Relaxed structures from a DFT study of these cases:
- (1-ethyl-1,4-cyclohexadiene)(ethylbenzene)ruthenium adsorbed on bare TiN(100)
- the reaction Ru(PhEt)(Et-chd) → Ru(PhEt)* + Et-chd* (Ru(PhEt)(Et-chd) = (1-ethyl-1,4-cyclohexadiene)(ethylbenzene)ruthenium) on bare TiN(100)

They can include metastable forms and reference structures, such as a clean host or a free molecule. Learned potentials proposed many of the starting structures, and made any amorphous part.

A slab (C16H22N52RuTi52), relaxed in r2SCAN+rVV10 with the first 52 atoms held:
143
Lattice="10.77 0 0 0 10.77 0 0 0 30" pbc="T T F"
N 0 0 6
Ti 2.071 0.414 6
N 4.142 0.828 6
Ti 6.214 1.243 6
N 8.285 1.657 6
Ti 10.356 2.071 6
N 1.657 2.485 6
Ti 3.728 2.9 6
N 5.799 3.314 6
Ti 7.87 3.728 6
N 9.942 4.142 6
Ti 1.243 4.557 6
N 3.314 4.971 6
Ti 5.385 5.385 6
N 7.456 5.799 6
Ti 9.527 6.214 6
N 0.828 6.628 6
Ti 2.9 7.042 6
N 4.971 7.456 6
Ti 7.042 7.87 6
N 9.113 8.285 6
Ti 0.414 8.699 6
N 2.485 9.113 6
Ti 4.557 9.527 6
N 6.628 9.942 6
Ti 8.699 10.356 6
Ti 0 0 8.112
N 2.071 0.414 8.112
Ti 4.142 0.828 8.112
N 6.214 1.243 8.112
Ti 8.285 1.657 8.112
N 10.356 2.071 8.112
Ti 1.657 2.485 8.112
N 3.728 2.9 8.112
Ti 5.799 3.314 8.112
N 7.87 3.728 8.112
Ti 9.942 4.142 8.112
N 1.243 4.557 8.112
Ti 3.314 4.971 8.112
N 5.385 5.385 8.112
Ti 7.456 5.799 8.112
N 9.527 6.214 8.112
Ti 0.828 6.628 8.112
N 2.9 7.042 8.112
Ti 4.971 7.456 8.112
N 7.042 7.87 8.112
Ti 9.113 8.285 8.112
N 0.414 8.699 8.112
Ti 2.485 9.113 8.112
N 4.557 9.527 8.112
Ti 6.628 9.942 8.112
N 8.699 10.356 8.112
Ti 2.052 0.393 10.225
N 4.141 0.829 10.237
Ti 6.23 1.233 10.23
N 8.288 1.655 10.246
Ti 10.353 2.05 10.229
N 1.657 2.483 10.241
Ti 3.731 2.901 10.219
N 5.802 3.312 10.237
Ti 7.873 3.724 10.234
N 9.941 4.135 10.247
Ti 1.237 4.555 10.225
N 3.312 4.975 10.24
Ti 5.39 5.387 10.224
N 7.455 5.8 10.234
Ti 9.52 6.218 10.242
Ti 2.887 7.06 10.241
N 4.967 7.458 10.234
Ti 7.042 7.883 10.226
Ti 0.407 8.72 10.228
Ti 4.555 9.53 10.221
N 6.631 9.944 10.245
Ti 8.722 10.355 10.22
N 0.003 0 10.271
N 0.821 6.63 10.254
N 9.114 8.283 10.257
N 2.479 9.113 10.259
Ti 4.158 0.842 12.218
Ti 1.663 2.495 12.232
Ti 5.8 3.317 12.229
Ti 9.933 4.137 12.241
Ti 3.315 4.971 12.233
Ti 7.453 5.794 12.243
Ti 4.972 7.455 12.222
N 2.099 0.452 12.334
Ti 8.282 1.64 12.269
Ti 0.822 6.591 12.253
N 7.035 7.857 12.334
Ti 9.077 8.286 12.292
N 0.395 8.64 12.313
Ti 2.489 9.123 12.33
Ti 6.636 9.944 12.293
N 8.681 10.362 12.278
N 6.203 1.255 12.356
N 10.362 2.069 12.393
N 3.731 2.904 12.384
N 7.869 3.725 12.401
N 1.243 4.55 12.406
N 5.378 5.385 12.391
N 9.523 6.201 12.386
N 2.897 7.036 12.369
N 4.564 9.53 12.357
Ti 0.015 10.763 12.497
H 3.194 9.552 14.241
Ru 0.268 9.378 14.336
H 8.143 6.319 14.465
H 5.883 7.793 14.649
H 2.757 7.044 14.743
H 7.267 1.578 14.833
C 2.348 9.169 14.841
H 5.927 10.235 14.801
C 7.015 10.182 14.839
C 7.767 0.625 14.989
H 6.653 5.593 15.142
C 7.615 8.954 15.083
C 7.401 6.378 15.272
C 6.74 7.75 15.335
C 9.022 8.892 15.372
H 1.984 0.44 15.458
C 9.041 0.591 15.483
C 2.677 7.831 15.496
H 0.655 5.843 15.641
H 9.55 1.518 15.728
C 1.756 10.168 15.684
H 9.359 7.966 15.833
C 9.685 10.113 15.813
H 3.029 5.089 15.91
H 3.673 7.907 15.964
H 7.956 6.15 16.184
H 6.303 7.881 16.334
C 1.189 6.042 16.584
C 1.671 7.46 16.551
H 1.908 3.994 16.715
C 2.308 5.01 16.728
H 10.2 10.092 16.764
C 1.691 9.84 17.168
H 0.459 5.921 17.39
C 1.241 8.421 17.374
H 2.696 9.986 17.595
H 2.851 5.151 17.665
H 1.047 10.538 17.71
H 0.521 8.196 18.157

A slab (C16H22N52RuTi52), relaxed in r2SCAN+rVV10 with the first 52 atoms held:
143
Lattice="10.77 0 0 0 10.77 0 0 0 30" pbc="T T F"
N 0 0 6
Ti 2.071 0.414 6
N 4.142 0.828 6
Ti 6.214 1.243 6
N 8.285 1.657 6
Ti 10.356 2.071 6
N 1.657 2.485 6
Ti 3.728 2.9 6
N 5.799 3.314 6
Ti 7.87 3.728 6
N 9.942 4.142 6
Ti 1.243 4.557 6
N 3.314 4.971 6
Ti 5.385 5.385 6
N 7.456 5.799 6
Ti 9.527 6.214 6
N 0.828 6.628 6
Ti 2.9 7.042 6
N 4.971 7.456 6
Ti 7.042 7.87 6
N 9.113 8.285 6
Ti 0.414 8.699 6
N 2.485 9.113 6
Ti 4.557 9.527 6
N 6.628 9.942 6
Ti 8.699 10.356 6
Ti 0 0 8.112
N 2.071 0.414 8.112
Ti 4.142 0.828 8.112
N 6.214 1.243 8.112
Ti 8.285 1.657 8.112
N 10.356 2.071 8.112
Ti 1.657 2.485 8.112
N 3.728 2.9 8.112
Ti 5.799 3.314 8.112
N 7.87 3.728 8.112
Ti 9.942 4.142 8.112
N 1.243 4.557 8.112
Ti 3.314 4.971 8.112
N 5.385 5.385 8.112
Ti 7.456 5.799 8.112
N 9.527 6.214 8.112
Ti 0.828 6.628 8.112
N 2.9 7.042 8.112
Ti 4.971 7.456 8.112
N 7.042 7.87 8.112
Ti 9.113 8.285 8.112
N 0.414 8.699 8.112
Ti 2.485 9.113 8.112
N 4.557 9.527 8.112
Ti 6.628 9.942 8.112
N 8.699 10.356 8.112
N 10.769 0.001 10.243
Ti 2.069 0.417 10.23
N 4.141 0.829 10.244
Ti 6.213 1.244 10.229
N 8.285 1.658 10.241
Ti 10.356 2.079 10.236
N 1.656 2.485 10.237
Ti 3.722 2.899 10.231
N 5.8 3.314 10.243
Ti 7.88 3.727 10.24
N 9.943 4.142 10.233
Ti 1.237 4.552 10.227
N 3.314 4.97 10.241
Ti 5.387 5.385 10.225
N 7.457 5.799 10.244
Ti 9.529 6.206 10.23
N 0.829 6.627 10.241
Ti 2.899 7.041 10.228
N 4.97 7.456 10.242
Ti 7.042 7.871 10.226
N 9.113 8.285 10.243
Ti 0.415 8.698 10.225
N 2.484 9.113 10.243
Ti 4.554 9.527 10.228
N 6.627 9.942 10.241
Ti 8.698 10.361 10.228
Ti 4.14 0.828 12.239
Ti 8.281 1.655 12.241
Ti 1.658 2.484 12.248
Ti 5.795 3.316 12.237
Ti 3.313 4.973 12.237
Ti 7.455 5.801 12.237
Ti 0.829 6.63 12.238
Ti 4.969 7.455 12.239
Ti 9.113 8.286 12.236
Ti 2.484 9.112 12.24
Ti 6.627 9.937 12.235
Ti 0 10.767 12.236
Ti 9.953 4.147 12.258
N 1.253 4.561 12.348
N 2.07 0.411 12.398
N 6.209 1.242 12.39
N 10.355 2.065 12.372
N 3.731 2.901 12.397
N 7.866 3.727 12.402
N 5.386 5.386 12.397
N 9.524 6.219 12.38
N 2.899 7.042 12.395
N 7.041 7.871 12.396
N 0.412 8.699 12.397
N 4.556 9.526 12.395
N 8.697 10.355 12.397
H 9.581 3.894 14.444
H 1.623 2.952 14.566
H 7.019 1.248 14.859
C 10.515 4.058 14.994
H 10.431 6.242 14.957
H 0.233 1.958 15.076
H 8.667 1.826 15.202
C 0.715 2.927 15.218
H 6.972 3.678 15.211
H 2.385 5.254 15.158
C 0.18 5.368 15.343
C 7.666 1.688 15.623
C 1.586 5.472 15.894
H 2.524 0.925 16.024
C 7.089 3.022 16.082
H 7.545 5.694 16.205
H 1.77 6.474 16.285
H 7.751 0.965 16.436
H 6.08 2.868 16.483
C 1.039 3.154 16.682
Ru 10.073 4.405 17.041
C 1.472 4.461 17.017
C 8.021 5.178 17.032
C 2.62 1.252 17.063
H 3.477 1.927 17.121
C 7.902 3.759 17.113
H 0.507 1.25 17.49
C 1.344 1.956 17.535
H 2.835 0.37 17.67
H 8.759 7.012 17.945
H 1.979 4.635 17.962
C 8.725 5.932 18.016
C 8.604 3.098 18.142
H 8.582 2.018 18.211
H 1.449 2.263 18.58
C 9.401 5.261 19.045
C 9.392 3.842 19.068
H 9.964 3.315 19.821
H 9.976 5.813 19.777

A slab (C16H22N52RuTi52), relaxed in r2SCAN+rVV10 with the first 52 atoms held:
143
Lattice="10.77 0 0 0 10.77 0 0 0 30" pbc="T T F"
N 0 0 6
Ti 2.071 0.414 6
N 4.142 0.828 6
Ti 6.214 1.243 6
N 8.285 1.657 6
Ti 10.356 2.071 6
N 1.657 2.485 6
Ti 3.728 2.9 6
N 5.799 3.314 6
Ti 7.87 3.728 6
N 9.942 4.142 6
Ti 1.243 4.557 6
N 3.314 4.971 6
Ti 5.385 5.385 6
N 7.456 5.799 6
Ti 9.527 6.214 6
N 0.828 6.628 6
Ti 2.9 7.042 6
N 4.971 7.456 6
Ti 7.042 7.87 6
N 9.113 8.285 6
Ti 0.414 8.699 6
N 2.485 9.113 6
Ti 4.557 9.527 6
N 6.628 9.942 6
Ti 8.699 10.356 6
Ti 0 0 8.112
N 2.071 0.414 8.112
Ti 4.142 0.828 8.112
N 6.214 1.243 8.112
Ti 8.285 1.657 8.112
N 10.356 2.071 8.112
Ti 1.657 2.485 8.112
N 3.728 2.9 8.112
Ti 5.799 3.314 8.112
N 7.87 3.728 8.112
Ti 9.942 4.142 8.112
N 1.243 4.557 8.112
Ti 3.314 4.971 8.112
N 5.385 5.385 8.112
Ti 7.456 5.799 8.112
N 9.527 6.214 8.112
Ti 0.828 6.628 8.112
N 2.9 7.042 8.112
Ti 4.971 7.456 8.112
N 7.042 7.87 8.112
Ti 9.113 8.285 8.112
N 0.414 8.699 8.112
Ti 2.485 9.113 8.112
N 4.557 9.527 8.112
Ti 6.628 9.942 8.112
N 8.699 10.356 8.112
N 0.001 0 10.243
Ti 2.07 0.417 10.226
N 4.142 0.829 10.242
Ti 6.214 1.242 10.227
N 8.285 1.658 10.243
Ti 10.356 2.073 10.231
N 1.656 2.486 10.241
Ti 3.725 2.907 10.23
N 5.798 3.313 10.242
Ti 7.87 3.729 10.226
N 9.943 4.143 10.243
Ti 1.249 4.559 10.229
N 3.312 4.971 10.231
Ti 5.376 5.383 10.237
N 7.456 5.799 10.242
Ti 9.532 6.214 10.232
N 0.828 6.628 10.241
Ti 2.898 7.032 10.232
N 4.971 7.455 10.241
Ti 7.045 7.87 10.227
N 9.115 8.285 10.244
Ti 0.415 8.698 10.23
N 2.486 9.112 10.242
Ti 4.557 9.524 10.225
N 6.629 9.941 10.242
Ti 8.701 10.356 10.228
Ti 0.002 0 12.24
Ti 4.143 0.825 12.235
Ti 8.287 1.658 12.24
Ti 1.656 2.485 12.24
Ti 5.801 3.31 12.233
Ti 9.943 4.142 12.24
Ti 7.459 5.799 12.237
Ti 0.829 6.63 12.247
Ti 4.973 7.46 12.234
Ti 9.114 8.285 12.241
Ti 2.486 9.115 12.236
Ti 6.629 9.943 12.239
Ti 3.302 4.966 12.26
N 2.073 0.415 12.397
N 6.214 1.242 12.398
N 10.356 2.072 12.397
N 3.734 2.893 12.373
N 7.869 3.727 12.398
N 1.232 4.556 12.357
N 5.389 5.386 12.39
N 9.525 6.213 12.4
N 2.901 7.049 12.37
N 7.042 7.87 12.397
N 0.416 8.702 12.397
N 4.558 9.527 12.395
N 8.7 10.356 12.395
H 3.831 5.13 14.385
H 1.133 6.322 14.734
H 2.778 2.835 14.825
H 6.201 5.337 14.903
C 2.912 5.014 14.971
H 2.642 7.141 15.192
C 2.372 3.733 15.283
H 0.186 4.079 15.261
H 8.639 5.753 15.286
C 2.075 6.217 15.326
H 5.752 2.984 15.84
H 8.187 4.136 15.83
C 1.002 3.735 15.925
C 6.563 5.582 15.91
C 8.042 5.203 16.02
H 6.44 6.662 16.031
H 0.742 2.734 16.274
H 0.503 8.315 16.407
C 5.397 3.488 16.735
C 1.84 5.933 16.797
C 5.709 4.867 16.918
Ru 3.46 4.493 16.955
H 8.437 5.426 17.014
C 1.299 4.656 17.091
C 0.468 7.928 17.428
H 10.335 7.32 17.52
H 4.484 1.693 17.566
C 4.665 2.751 17.711
C 1.715 7.095 17.741
H 2.603 7.731 17.664
C 5.16 5.527 18.034
H 0.847 4.472 18.062
H 0.378 8.78 18.105
H 5.34 6.587 18.172
C 4.151 3.416 18.834
H 1.671 6.729 18.772
C 4.338 4.818 18.958
H 3.556 2.882 19.564
H 3.887 5.348 19.787

A slab (C16H22N52RuTi52), relaxed in r2SCAN+rVV10 with the first 52 atoms held:
143
Lattice="10.77 0 0 0 10.77 0 0 0 30" pbc="T T F"
N 0 0 6
Ti 2.071 0.414 6
N 4.142 0.828 6
Ti 6.214 1.243 6
N 8.285 1.657 6
Ti 10.356 2.071 6
N 1.657 2.485 6
Ti 3.728 2.9 6
N 5.799 3.314 6
Ti 7.87 3.728 6
N 9.942 4.142 6
Ti 1.243 4.557 6
N 3.314 4.971 6
Ti 5.385 5.385 6
N 7.456 5.799 6
Ti 9.527 6.214 6
N 0.828 6.628 6
Ti 2.9 7.042 6
N 4.971 7.456 6
Ti 7.042 7.87 6
N 9.113 8.285 6
Ti 0.414 8.699 6
N 2.485 9.113 6
Ti 4.557 9.527 6
N 6.628 9.942 6
Ti 8.699 10.356 6
Ti 0 0 8.112
N 2.071 0.414 8.112
Ti 4.142 0.828 8.112
N 6.214 1.243 8.112
Ti 8.285 1.657 8.112
N 10.356 2.071 8.112
Ti 1.657 2.485 8.112
N 3.728 2.9 8.112
Ti 5.799 3.314 8.112
N 7.87 3.728 8.112
Ti 9.942 4.142 8.112
N 1.243 4.557 8.112
Ti 3.314 4.971 8.112
N 5.385 5.385 8.112
Ti 7.456 5.799 8.112
N 9.527 6.214 8.112
Ti 0.828 6.628 8.112
N 2.9 7.042 8.112
Ti 4.971 7.456 8.112
N 7.042 7.87 8.112
Ti 9.113 8.285 8.112
N 0.414 8.699 8.112
Ti 2.485 9.113 8.112
N 4.557 9.527 8.112
Ti 6.628 9.942 8.112
N 8.699 10.356 8.112
N 0.002 0 10.232
Ti 2.065 0.412 10.229
N 4.141 0.828 10.243
Ti 6.214 1.242 10.226
N 8.285 1.658 10.241
Ti 10.359 2.064 10.229
N 1.658 2.485 10.24
Ti 3.727 2.898 10.23
N 5.798 3.313 10.243
Ti 7.869 3.729 10.227
N 9.942 4.142 10.242
Ti 1.243 4.554 10.227
N 3.313 4.97 10.243
Ti 5.383 5.385 10.228
N 7.456 5.8 10.242
Ti 9.527 6.217 10.225
N 0.828 6.629 10.242
Ti 2.899 7.043 10.229
N 4.969 7.456 10.244
Ti 7.039 7.871 10.228
N 9.113 8.286 10.242
Ti 0.416 8.708 10.232
N 2.485 9.112 10.241
Ti 4.553 9.527 10.231
N 6.628 9.942 10.242
Ti 8.708 10.357 10.237
Ti 4.141 0.829 12.24
Ti 8.282 1.661 12.232
Ti 1.657 2.485 12.24
Ti 5.797 3.314 12.24
Ti 9.941 4.146 12.235
Ti 3.311 4.97 12.24
Ti 7.455 5.799 12.239
Ti 0.828 6.626 12.236
Ti 4.97 7.455 12.241
Ti 9.112 8.282 12.234
Ti 2.484 9.111 12.246
Ti 6.624 9.942 12.237
Ti 0.011 0.005 12.261
N 2.082 0.415 12.359
N 6.215 1.243 12.398
N 10.349 2.078 12.37
N 3.728 2.899 12.397
N 7.869 3.729 12.399
N 1.24 4.556 12.397
N 5.384 5.385 12.395
N 9.526 6.214 12.395
N 2.898 7.039 12.397
N 7.041 7.871 12.397
N 0.413 8.693 12.372
N 4.559 9.527 12.4
N 8.694 10.355 12.39
H 10.216 10.668 14.38
H 0.564 2.172 14.78
H 2.101 9.404 14.789
H 7.812 10.516 14.903
C 0.362 0 14.973
H 0.565 8.642 15.246
H 3.111 0.854 15.271
C 0.939 1.271 15.26
H 5.377 10.122 15.313
C 1.158 9.552 15.367
H 5.839 0.978 15.823
H 8.323 2.107 15.751
C 2.3 1.242 15.918
C 7.457 10.298 15.919
C 5.98 10.685 16.032
H 7.578 9.221 16.066
H 2.59 2.242 16.244
H 2.649 7.435 16.533
C 8.664 1.63 16.666
C 1.382 9.864 16.834
C 8.323 0.265 16.901
Ru 10.577 0.591 16.936
H 5.592 10.482 17.033
C 1.96 0.361 17.103
H 9.611 3.436 17.432
C 2.674 7.843 17.546
C 9.406 2.389 17.617
H 3.596 8.421 17.647
H 0.543 8.117 17.733
C 1.451 8.726 17.811
C 8.849 10.408 18.047
H 2.405 0.555 18.075
H 2.717 7.004 18.243
H 8.646 9.359 18.226
C 9.904 1.757 18.767
H 1.486 9.118 18.832
C 9.685 0.365 18.945
H 10.507 2.307 19.478
H 10.121 10.628 19.796

A slab (C16H22N52RuTi52), relaxed in r2SCAN+rVV10 with the first 52 atoms held:
143
Lattice="10.77 0 0 0 10.77 0 0 0 30" pbc="T T F"
N 0 0 6
Ti 2.071 0.414 6
N 4.142 0.828 6
Ti 6.214 1.243 6
N 8.285 1.657 6
Ti 10.356 2.071 6
N 1.657 2.485 6
Ti 3.728 2.9 6
N 5.799 3.314 6
Ti 7.87 3.728 6
N 9.942 4.142 6
Ti 1.243 4.557 6
N 3.314 4.971 6
Ti 5.385 5.385 6
N 7.456 5.799 6
Ti 9.527 6.214 6
N 0.828 6.628 6
Ti 2.9 7.042 6
N 4.971 7.456 6
Ti 7.042 7.87 6
N 9.113 8.285 6
Ti 0.414 8.699 6
N 2.485 9.113 6
Ti 4.557 9.527 6
N 6.628 9.942 6
Ti 8.699 10.356 6
Ti 0 0 8.112
N 2.071 0.414 8.112
Ti 4.142 0.828 8.112
N 6.214 1.243 8.112
Ti 8.285 1.657 8.112
N 10.356 2.071 8.112
Ti 1.657 2.485 8.112
N 3.728 2.9 8.112
Ti 5.799 3.314 8.112
N 7.87 3.728 8.112
Ti 9.942 4.142 8.112
N 1.243 4.557 8.112
Ti 3.314 4.971 8.112
N 5.385 5.385 8.112
Ti 7.456 5.799 8.112
N 9.527 6.214 8.112
Ti 0.828 6.628 8.112
N 2.9 7.042 8.112
Ti 4.971 7.456 8.112
N 7.042 7.87 8.112
Ti 9.113 8.285 8.112
N 0.414 8.699 8.112
Ti 2.485 9.113 8.112
N 4.557 9.527 8.112
Ti 6.628 9.942 8.112
N 8.699 10.356 8.112
Ti 2.056 0.395 10.227
N 4.14 0.826 10.241
Ti 6.22 1.243 10.229
N 8.285 1.656 10.233
Ti 10.352 2.055 10.216
N 1.658 2.484 10.233
Ti 3.733 2.896 10.222
N 5.801 3.314 10.238
Ti 7.868 3.727 10.229
N 9.942 4.143 10.233
Ti 1.243 4.568 10.215
N 3.314 4.972 10.234
Ti 5.385 5.385 10.221
N 7.459 5.802 10.238
Ti 9.54 6.233 10.228
Ti 2.882 7.05 10.236
N 4.968 7.455 10.239
Ti 7.041 7.873 10.217
Ti 0.418 8.705 10.245
Ti 4.556 9.527 10.216
N 6.631 9.942 10.24
Ti 8.716 10.353 10.24
N 0.827 6.636 10.266
N 9.115 8.289 10.274
N 2.483 9.112 10.275
N 0 10.762 10.272
Ti 4.149 0.835 12.233
Ti 8.284 1.659 12.243
Ti 1.667 2.49 12.213
Ti 5.8 3.314 12.236
Ti 9.941 4.156 12.215
Ti 3.325 4.963 12.223
Ti 7.45 5.795 12.229
Ti 4.974 7.454 12.234
Ti 6.621 9.944 12.233
N 2.086 0.432 12.345
N 10.354 2.096 12.318
N 9.516 6.207 12.331
Ti 0.844 6.618 12.343
Ti 9.082 8.277 12.315
N 0.412 8.701 12.322
Ti 2.508 9.114 12.326
N 6.213 1.242 12.394
N 3.732 2.898 12.386
N 7.872 3.734 12.392
N 1.245 4.546 12.357
N 5.386 5.383 12.388
N 2.919 7.029 12.359
N 7.04 7.869 12.401
N 4.556 9.527 12.4
N 8.676 10.362 12.352
Ti 10.762 10.751 12.388
H 0.263 0.93 14.038
H 1.396 5.836 14.34
Ru 0.45 8.758 14.414
H 8.87 1.94 14.491
H 9.632 5.649 14.544
H 8.193 0.324 14.735
H 2.345 10.634 14.724
H 3.422 7.29 14.808
C 0.188 0.184 14.86
C 0.799 6.589 14.869
C 8.65 1.172 15.261
C 10.166 6.209 15.31
H 8.523 7.788 15.29
C 1.481 10.537 15.376
C 9.565 7.58 15.52
H 6.745 2.06 15.723
C 9.975 0.715 15.805
C 1.531 7.417 15.778
C 3.032 7.366 15.829
C 7.658 1.767 16.245
H 3.185 5.236 16.238
H 10.159 5.607 16.233
H 3.419 8.3 16.249
C 10.286 8.374 16.417
H 8.062 2.653 16.739
C 3.534 6.182 16.662
H 4.626 6.157 16.694
C 1.743 10.684 16.771
H 9.847 9.256 16.858
H 7.383 1.045 17.017
C 0.75 7.752 17.03
C 10.295 0.817 17.128
H 2.732 10.44 17.146
C 0.801 0.417 17.619
H 1.281 8.471 17.649
H 3.169 6.238 17.689
H 0.533 6.869 17.655
H 9.575 1.228 17.826
H 1.026 0.547 18.671

A slab (C16H22N52RuTi52), relaxed in r2SCAN+rVV10 with the first 52 atoms held:
143
Lattice="10.77 0 0 0 10.77 0 0 0 30" pbc="T T F"
N 0 0 6
Ti 2.071 0.414 6
N 4.142 0.828 6
Ti 6.214 1.243 6
N 8.285 1.657 6
Ti 10.356 2.071 6
N 1.657 2.485 6
Ti 3.728 2.9 6
N 5.799 3.314 6
Ti 7.87 3.728 6
N 9.942 4.142 6
Ti 1.243 4.557 6
N 3.314 4.971 6
Ti 5.385 5.385 6
N 7.456 5.799 6
Ti 9.527 6.214 6
N 0.828 6.628 6
Ti 2.9 7.042 6
N 4.971 7.456 6
Ti 7.042 7.87 6
N 9.113 8.285 6
Ti 0.414 8.699 6
N 2.485 9.113 6
Ti 4.557 9.527 6
N 6.628 9.942 6
Ti 8.699 10.356 6
Ti 0 0 8.112
N 2.071 0.414 8.112
Ti 4.142 0.828 8.112
N 6.214 1.243 8.112
Ti 8.285 1.657 8.112
N 10.356 2.071 8.112
Ti 1.657 2.485 8.112
N 3.728 2.9 8.112
Ti 5.799 3.314 8.112
N 7.87 3.728 8.112
Ti 9.942 4.142 8.112
N 1.243 4.557 8.112
Ti 3.314 4.971 8.112
N 5.385 5.385 8.112
Ti 7.456 5.799 8.112
N 9.527 6.214 8.112
Ti 0.828 6.628 8.112
N 2.9 7.042 8.112
Ti 4.971 7.456 8.112
N 7.042 7.87 8.112
Ti 9.113 8.285 8.112
N 0.414 8.699 8.112
Ti 2.485 9.113 8.112
N 4.557 9.527 8.112
Ti 6.628 9.942 8.112
N 8.699 10.356 8.112
N 0.001 0.001 10.242
Ti 2.071 0.415 10.225
N 4.142 0.83 10.241
Ti 6.214 1.243 10.227
N 8.285 1.658 10.241
Ti 10.355 2.072 10.228
N 1.657 2.486 10.242
Ti 3.727 2.909 10.229
N 5.799 3.314 10.242
Ti 7.868 3.729 10.226
N 9.942 4.143 10.241
Ti 1.25 4.559 10.229
N 3.313 4.97 10.241
Ti 5.376 5.384 10.237
N 7.455 5.798 10.245
Ti 9.529 6.213 10.227
N 0.829 6.628 10.239
Ti 2.9 7.034 10.233
N 4.971 7.455 10.238
Ti 7.044 7.869 10.228
N 9.114 8.285 10.243
Ti 0.416 8.699 10.231
N 2.485 9.111 10.242
Ti 4.555 9.525 10.226
N 6.628 9.941 10.241
Ti 8.701 10.356 10.227
Ti 0 0.001 12.24
Ti 4.144 0.831 12.233
Ti 8.285 1.658 12.238
Ti 1.657 2.48 12.238
Ti 5.8 3.314 12.237
Ti 9.942 4.142 12.236
Ti 7.458 5.798 12.24
Ti 0.824 6.63 12.237
Ti 4.976 7.459 12.231
Ti 9.113 8.285 12.24
Ti 2.486 9.117 12.238
Ti 6.629 9.944 12.236
Ti 3.307 4.964 12.274
N 2.073 0.414 12.395
N 6.214 1.243 12.396
N 10.355 2.071 12.395
N 3.728 2.891 12.373
N 7.87 3.728 12.394
N 1.239 4.552 12.359
N 5.389 5.386 12.4
N 9.527 6.212 12.397
N 2.897 7.055 12.37
N 7.043 7.872 12.399
N 0.414 8.7 12.398
N 4.56 9.528 12.387
N 8.699 10.357 12.394
H 3.492 5.906 14.383
H 0.777 4.854 14.819
H 4.419 3.601 15.02
C 2.949 5.223 15.036
H 5.189 8.046 15.005
H 3.549 9.867 14.957
H 1.239 6.534 15.167
C 1.496 5.485 15.368
H 1.725 2.644 15.493
C 3.497 3.977 15.451
H 2.723 8.378 15.46
C 3.475 9.118 15.749
H 6.291 6.162 15.858
C 4.826 8.45 15.96
C 2.532 3.04 16.142
H 5.572 9.201 16.252
H 9.683 5.942 16.384
H 3.064 2.184 16.562
H 3.119 9.626 16.647
C 5.706 6.213 16.771
C 1.534 5.236 16.863
Ru 3.688 5.393 17.037
C 4.847 7.339 16.975
C 2.063 3.974 17.243
C 9.911 5.716 17.429
H 6.526 4.368 17.573
H 9.695 4.657 17.593
H 0.788 7.096 17.601
C 5.832 5.182 17.741
C 0.609 6.025 17.745
H 9.234 6.305 18.051
C 4.036 7.345 18.126
H 1.866 3.585 18.238
H 3.337 8.154 18.296
H 0.82 5.804 18.797
C 5.004 5.192 18.873
C 4.063 6.247 19.032
H 5.049 4.389 19.596
H 3.386 6.238 19.876
